Relaxed surfaces of CuNa3Ta4O12 (R3)

Miller indices refer to the conventional cell with roughly a = 5.5 Å, c = 26.6 Å. A slab's termination, or an adsorbate's site, needn't be the most stable one. Unless it was free, the lattice is the bulk crystal's, which may come from another functional.

A (10-17) slab (4 Cu, 12 Na, 48 O and 16 Ta atoms), relaxed in r2SCAN with the first 30 atoms held:
80
Lattice="5.4099 0 0 -2.705 14.2358 0 0 0 26.727" pbc="T T F"
Na 0 12.068 11.141
O 2.3 11.923 11.337
Ta 0 3.515 11.643
O 4.225 5.054 11.583
O 1.154 1.879 11.885
O 0.585 9.23 12.088
Cu 2.705 9.267 12.062
O 3.879 2.38 12.303
Ta 2.705 0.836 12.416
O -1.162 13.436 12.6
O 2.307 6.547 12.829
Na 0 6.652 12.759
O 1.567 13.975 13.049
Ta 2.705 12.419 13.158
O -1.655 10.653 13.275
Na 2.705 4.04 13.452
O 0.377 3.915 13.583
Ta 0 9.774 13.892
O 1.07 11.431 13.924
Na 0 1.43 14.142
O -1.122 8.122 14.143
O 2.3 1.285 14.338
Ta 2.705 7.113 14.644
O 1.52 8.652 14.584
O 3.859 5.477 14.886
O -2.12 12.828 15.089
Cu 0 12.865 15.063
O 1.174 5.978 15.304
Ta 0 4.434 15.417
O 4.248 2.798 15.601
O -0.258 3.64 6.916
O 3.123 10.873 7.547
Na -0.019 10.513 7.565
O 4.097 0.829 7.671
Cu 4.157 4.805 7.919
Ta -0.104 2.198 8.023
O 1.626 1.498 8.152
Na 2.703 8.05 8.228
O -0.431 8.359 8.336
O 1.022 12.49 8.705
Ta 0.001 14.036 8.74
O 3.151 5.752 9.063
O -1.619 13.171 9.125
Ta 2.748 11.29 9.257
O 1.537 9.832 9.517
O -0.429 2.735 9.787
Na 2.662 2.972 9.915
O -1.1 10.468 10.005
Ta -0.049 8.723 10.072
O 3.133 0.391 10.437
O 1.095 7.155 10.365
Na 0.012 0.098 10.839
Ta 2.687 6.192 10.828
O 3.75 7.861 10.907
O 1.533 4.496 11.07
Na 2.702 10.496 15.573
O -0.452 10.063 15.895
O 1.506 3.362 16.057
O 3.784 0.017 16.238
Ta 2.705 1.754 16.306
Na 0.026 7.693 16.343
O 3.071 7.571 16.671
O 1.181 0.655 16.886
Ta 2.633 13.449 17.135
Na 2.654 4.942 17.158
O 1.585 11.614 17.18
O -0.439 5.182 17.328
Ta -0.024 10.739 17.568
O -1.085 12.243 17.786
O 3.156 2.19 18.076
O 1.162 9.153 18.243
Ta 2.754 8.15 18.396
O -1.469 9.577 18.472
O 2.146 13.824 18.807
Na 2.588 0.025 18.899
O 1.594 6.477 18.888
Ta -0.099 5.703 19.083
Cu 4.21 3.105 19.201
O 4.059 7.038 19.462
O -0.166 4.251 20.188

A (10-17) slab (4 Cu, 12 Na, 48 O and 16 Ta atoms), relaxed in r2SCAN with the first 31 atoms held:
80
Lattice="5.4099 0 0 -2.705 14.2358 0 0 0 27.4204" pbc="T T F"
O 1.07 0.793 11.617
Ta 2.705 13.372 11.584
Na 2.705 5.028 11.835
O 1.583 11.72 11.835
O -0.405 4.883 12.031
Ta 0 10.711 12.336
O -1.185 12.25 12.277
O 1.154 9.075 12.578
Cu 0 2.227 12.755
O 3.29 2.19 12.782
O -1.531 9.576 12.996
Ta 2.705 8.032 13.11
O 1.543 6.396 13.293
O 2.307 13.742 13.522
Na 0 13.847 13.452
O -1.138 6.935 13.742
Ta 0 5.379 13.852
O 1.05 3.612 13.968
Na 2.705 11.235 14.145
O 0.377 11.111 14.277
Ta 2.705 2.734 14.585
O 3.775 4.391 14.618
O 1.583 1.082 14.836
Na 0 8.626 14.836
O 2.3 8.481 15.032
Ta 0 0.073 15.337
O 4.225 1.612 15.278
O -1.551 12.673 15.579
O 0.585 5.788 15.783
Cu 2.705 5.824 15.756
O 1.174 13.174 15.997
Na -0.028 6.035 7.423
O 2.275 6.276 7.479
O -0.266 10.843 7.622
Na 2.622 3.663 8.223
O 0.31 3.909 8.228
O -1.077 7.977 8.485
Cu -1.266 11.994 8.647
Ta -0.004 9.446 8.777
Na -0.011 0.947 8.927
O 1.73 8.785 8.949
O 2.278 1.33 8.974
Ta 2.635 6.858 9.139
O 3.836 5.445 9.592
O -2.251 12.952 9.805
O 1.101 6.033 9.946
Ta 0.034 4.249 10
O 4.277 2.726 10.265
O -0.411 10.014 10.525
Ta 2.668 1.654 10.704
O 1.613 3.378 10.718
Na 2.681 9.999 10.717
O 3.795 0.1 11.097
O 3.045 7.599 11.262
Na -0.061 7.306 11.408
Ta -0.018 11.549 16.077
O -1.24 10.07 16.31
Na -0.067 3.296 16.362
O 2.276 3.089 16.646
O 1.46 10.498 16.804
Na 2.726 0.613 17
O 3.781 7.179 16.957
Ta 2.659 8.947 17.005
O 0.385 0.597 17.389
Ta 0.013 6.31 17.472
O 1.03 7.848 17.619
Na 2.661 12.143 17.776
O -0.43 12.389 18.029
O 4.182 4.774 18.097
Ta 2.605 3.72 18.337
O 1.4 5.17 18.421
O 3.201 9.387 18.715
O 3.88 2.179 18.883
Ta 0.035 1.12 19.109
O 1.233 2.578 19.261
O 1.58 13.741 19.598
Ta -0.107 12.914 19.771
Cu -1.229 10.313 19.888
O 1.349 0.016 20.149
O -0.207 11.468 20.879

A (10-11) slab (6 Cu, 18 Na, 72 O and 24 Ta atoms), relaxed in r2SCAN with the first 48 atoms held:
120
Lattice="5.4099 0 0 0 18.5028 0 0 0 28.7687" pbc="T T F"
O 1.543 6.25 11.746
O 4.248 15.502 11.746
O 2.307 1.65 12.068
Na 0 1.775 12.083
O 5.012 10.901 12.068
Na 2.705 11.026 12.083
O 4.272 6.369 12.437
O 1.567 15.62 12.437
Ta 2.705 7.614 12.667
Ta 0 16.865 12.667
O 1.154 8.752 12.94
O 3.859 18.004 12.94
O 0.585 4.172 13.245
Cu 2.705 4.217 13.249
O 3.29 13.423 13.245
Cu 0 13.469 13.249
O 3.879 8.862 13.583
O 1.174 18.114 13.583
Ta 2.705 0.903 13.817
Ta 0 10.155 13.817
O 4.288 1.996 14.09
O 1.583 11.247 14.09
O 2.3 6.709 14.421
Na 0 6.946 14.366
O 5.005 15.96 14.421
Na 2.705 16.197 14.366
O 1.52 2.112 14.77
O 4.225 11.364 14.77
Ta 0 3.416 14.971
Ta 2.705 12.667 14.971
O 3.755 4.485 15.071
O 1.05 13.736 15.071
Na 0 0.128 15.534
Na 2.705 9.38 15.534
O 0.377 9.2 15.553
O 3.082 18.451 15.553
O 1.07 4.656 16.071
Ta 2.705 5.905 16.129
O 3.775 13.907 16.071
Ta 0 15.156 16.129
O 4.248 7.041 16.364
O 1.543 16.293 16.364
O 5.012 2.441 16.686
Na 2.705 2.566 16.701
O 2.307 11.692 16.686
Na 0 11.817 16.701
O 1.567 7.16 17.055
O 4.272 16.411 17.055
O 5.316 5.725 6.793
O 3.028 15.278 6.991
Na 5.402 10.825 7.268
O 2.096 10.088 7.499
Cu 4.189 4.524 7.572
O 0.938 17.415 7.976
O 4.311 8.338 8.11
Ta 0.036 6.886 8.209
Ta 2.481 16.332 8.275
O 1.738 7.55 8.607
O 3.136 3.601 8.69
O 0.627 12.646 8.724
O 3.871 17.426 8.887
Ta 2.718 9.335 8.99
Cu 2.453 12.778 9.122
Ta 0.063 0.094 9.324
O 1.538 1.243 9.394
O 4.14 10.625 9.4
Na 5.246 14.78 9.586
O 5.019 6.052 9.825
O 2.156 15.263 9.804
Na 2.731 5.853 9.89
O 4.227 1.341 10.008
O 1.382 10.313 10.123
Ta 2.671 2.717 10.225
Ta 0.051 11.742 10.282
O 3.822 13.068 10.443
O 1.074 3.741 10.57
O 3.079 8.356 10.909
O 0.458 17.695 10.894
Na 5.385 8.498 11.025
Na 2.767 18.04 10.969
O 3.784 3.886 11.406
O 1.093 13.085 11.492
Ta 0.021 5.066 11.596
Ta 2.686 14.307 11.573
Ta 0.007 8.372 17.244
Ta 2.701 17.691 17.275
O 1.225 0.386 17.576
O 3.982 9.702 17.573
Cu 5.177 4.529 17.766
O 3.275 4.95 17.816
Cu 2.645 13.642 17.817
O 0.69 14.096 17.798
O 3.931 0.26 18.249
O 1.273 9.514 18.261
Ta 5.387 1.67 18.57
Ta 2.696 10.783 18.641
O 1.151 3.282 18.737
O 3.925 12.519 18.883
O 4.918 7.497 19.011
Na 2.688 7.732 19.035
O 2.173 16.635 18.982
Na 5.36 17.184 19.187
O 3.873 2.62 19.351
O 1.099 11.832 19.525
Ta 0.153 13.441 19.457
Ta 2.674 4.067 19.813
O 1.795 5.872 20.069
O 4.394 14.971 20.086
O 0.449 0.89 20.168
O 3.253 10.018 20.157
Ta 0.031 6.392 20.439
Ta 2.68 15.651 20.474
Na 2.634 0.695 20.705
Na 0.035 9.655 20.658
O 4.295 4.929 20.751
O 1.38 14.293 20.759
O 2.106 3.253 21.311
Na 5.318 2.883 21.463
O 0.092 7.577 21.75
O 2.818 16.926 21.692

A (1 0 -1 10) slab (5 Cu, 15 Na, 60 O and 20 Ta atoms), relaxed in r2SCAN with the first 34 atoms held:
100
Lattice="5.4099 0 0 0 18.0844 0 0 0 26.539" pbc="T T F"
Ta 2.705 15.996 11.335
Ta 0 6.944 11.352
O 1.05 5.221 11.761
Na 0 10.309 11.784
O 3.859 14.423 11.846
Na 2.705 1.19 11.915
O 5.012 1.098 12.002
O 2.3 10.199 12.001
O 1.174 14.987 12.175
O 3.775 6.097 12.272
Ta 2.705 4.457 12.515
Ta 0 13.483 12.543
O 1.583 2.87 13.036
O 4.248 11.9 12.995
Na 0 16.814 13.033
O 0.585 7.667 13.189
Cu 2.705 7.699 13.157
O 3.082 16.713 13.183
O 1.567 12.506 13.349
O 4.225 3.465 13.384
Ta 0 1.958 13.698
Ta 2.705 10.99 13.715
O 3.755 9.267 14.123
Na 2.705 14.355 14.147
O 1.154 0.385 14.208
Na 0 5.236 14.278
O 2.307 5.144 14.364
O 5.005 14.244 14.364
O 3.879 0.948 14.537
O 1.07 10.143 14.634
Ta 0 8.503 14.877
Ta 2.705 17.529 14.905
O 4.288 6.916 15.399
O 1.543 15.946 15.357
O 2.402 15.293 6.615
O 5.362 6.153 6.83
Cu 1.393 16.592 7.414
O 4.117 3.53 7.896
O 1.407 12.656 7.862
Na 5.325 8.236 8.046
Ta 2.603 14.08 7.96
Ta 5.368 4.939 8.108
O 4.335 13.389 8.173
O 1.735 4.402 8.386
O 3.097 8.583 8.464
O 0.445 17.698 8.451
Ta 5.406 11.88 9.076
Ta 2.807 2.875 9.217
Na 2.691 6.419 9.178
O 1.007 10.319 9.312
O 3.729 1.269 9.435
O 4.928 6.052 9.561
O 2.313 14.899 9.613
O 3.79 11.06 9.652
O 1.109 2.073 9.812
Na 5.39 15.156 9.763
Ta 5.382 0.34 10.078
Ta 2.702 9.343 10.064
O 1.482 7.831 10.487
O 0.434 12.75 10.622
O 4.235 16.887 10.574
O 3.472 3.708 10.71
O 4.268 8.447 10.884
O 1.506 17.437 10.915
Cu 0.396 3.503 10.991
Na 2.711 12.536 11.155
Na 2.637 2.918 15.313
O 0.331 2.642 15.478
O 3.304 11.642 15.454
O 1.534 7.579 15.659
Cu 5.087 12.266 15.672
O 4.259 16.6 15.684
Ta 2.723 6.104 16.267
Ta 0.007 15.127 16.272
Na 5.39 0.438 16.399
Na 2.685 9.401 16.414
O 1.088 13.35 16.44
O 3.778 4.395 16.58
O 2.288 0.365 16.666
O 4.925 9.252 16.695
O 1.121 5.029 16.793
O 3.862 14.083 16.933
Ta 5.337 3.729 17.478
Ta 2.612 12.737 17.565
O 1.752 10.904 17.817
O 2.977 6.749 17.942
O 4.441 1.873 17.973
O 0.414 15.789 17.952
Ta 0.002 10.323 18.167
Ta 2.709 1.244 18.261
O 1.623 2.737 18.303
O 4.259 11.798 18.404
Na 5.159 7.01 18.61
Cu 1.456 16.892 18.918
O 4.986 4.588 19.027
Na 2.65 4.77 19.108
O 2.063 13.481 19.07
Na 5.211 13.889 19.226
O 0.001 9.158 19.498
O 2.496 0.1 19.68

A (1 0 -1 16) slab (7 Cu, 21 Na, 84 O and 28 Ta atoms), relaxed in r2SCAN with the first 54 atoms held:
140
Lattice="5.4099 0 0 0 27.3559 0 0 0 25.1797" pbc="T T F"
O 1.07 21.669 10.754
Ta 2.705 2.396 11.022
O 5.005 5.734 11.036
Na 2.705 5.977 11.022
Ta 2.705 9.233 11.022
O 0.585 12.551 11.011
Cu 2.705 12.595 11.022
Ta 2.705 16.041 11.022
O 5.012 19.382 10.986
Na 2.705 19.503 11.022
Ta 2.705 22.891 11.022
O 0.377 26.236 11.011
Na 2.705 26.416 11.022
O 1.05 3.432 11.302
O 4.248 23.971 11.445
O 4.288 10.264 11.476
O 1.154 17.117 11.483
O 3.879 17.117 12.135
O 1.567 23.971 12.147
O 1.52 10.264 12.166
O 3.775 3.432 12.316
O 2.307 1.145 12.548
Na 0 1.266 12.584
Ta 0 4.654 12.584
O 3.082 7.999 12.572
Na 0 8.179 12.584
Ta 0 11.514 12.584
O 2.3 14.853 12.598
Na 0 15.096 12.584
Ta 0 18.351 12.584
Cu 0 21.713 12.584
O 3.29 21.669 12.573
Ta 0 25.16 12.584
O 3.755 12.551 12.864
O 1.543 5.734 13.007
O 1.583 19.382 13.038
O 3.859 26.236 13.045
O 4.272 5.734 13.709
O 4.225 19.382 13.728
O 1.174 26.236 13.697
O 1.07 12.551 13.877
Ta 2.705 0.114 14.146
O 0.585 3.432 14.135
Cu 2.705 3.476 14.146
Ta 2.705 6.922 14.146
O 5.012 10.264 14.11
Na 2.705 10.385 14.146
Ta 2.705 13.772 14.146
O 0.377 17.117 14.134
Na 2.705 17.298 14.146
Ta 2.705 20.633 14.146
Na 2.705 24.215 14.146
O 5.005 23.971 14.16
O 1.05 21.669 14.425
O 2.718 24.322 6.502
O 2.689 3.727 6.631
O 2.342 17.546 6.712
O 3.241 10.768 6.946
Cu 1.58 22.998 7.081
Na 2.601 15.364 7.361
Na 2.759 1.559 7.453
Na 2.812 8.417 7.509
O 0.621 7.881 7.918
O 1.043 12.733 8.038
O 4.779 14.971 7.982
Ta 2.62 25.3 8.049
O 1.286 26.555 8.029
O 5.087 1.615 8.121
Ta 2.601 4.672 8.126
Ta 2.832 18.507 8.122
O 4.396 19.528 8.09
O 0.497 21.961 8.069
O 3.698 6.172 8.273
Ta 2.543 11.648 8.32
Cu 0.046 3.408 8.58
O 4.151 26.212 8.647
O 0.825 5.156 8.653
O 1.46 19.425 8.978
Ta 5.362 6.991 9.322
Na 5.232 10.231 9.312
O 3.912 12.496 9.286
Ta 5.394 13.955 9.322
Ta 0.041 0.302 9.38
O 2.058 10.198 9.408
Na 0.075 17.202 9.425
O 3.176 17.222 9.447
Ta 5.375 20.765 9.367
O 3.249 3.511 9.475
Na 5.366 24.017 9.481
O 2.284 24.186 9.526
O 1.562 15.017 9.733
O 3.983 8.251 9.823
O 3.739 21.713 9.826
O 1.713 1.094 9.884
O 1.304 7.826 10.526
O 4.246 1.118 10.621
O 4.263 14.888 10.628
O 4.279 1.153 14.536
O 4.252 14.923 14.533
O 1.325 8.242 14.629
O 3.999 7.799 15.336
O 1.709 14.958 15.305
O 1.552 1.028 15.434
O 3.758 21.679 15.368
O 2.28 19.256 15.64
O 2.047 5.867 15.744
O 3.227 12.544 15.676
Na 5.369 19.554 15.687
O 3.187 26.211 15.716
Ta 0.009 2.185 15.831
Ta 5.329 9.145 15.824
Ta 0.041 15.84 15.766
Ta 5.366 22.735 15.787
Na 0.067 26.349 15.758
O 3.944 3.611 15.858
Na 5.241 5.927 15.892
O 1.44 24.061 16.17
O 0.792 10.96 16.517
O 4.152 17.251 16.504
Cu 0.024 12.711 16.589
Ta 2.571 4.446 16.828
O 3.674 9.901 16.861
Ta 2.579 11.418 17.037
O 5.064 14.504 17.012
Ta 2.816 24.957 17.048
O 1.104 3.31 17.136
O 1.292 16.887 17.119
Ta 2.618 18.16 17.114
O 0.542 21.554 17.09
O 4.361 23.898 17.078
O 4.751 1.165 17.155
O 0.646 8.243 17.205
Na 2.806 7.68 17.64
Na 2.758 14.535 17.696
Na 2.6 0.762 17.83
Cu 1.605 20.489 18.065
O 3.292 5.342 18.184
O 2.324 25.935 18.448
O 2.692 12.368 18.525
O 2.713 19.146 18.656
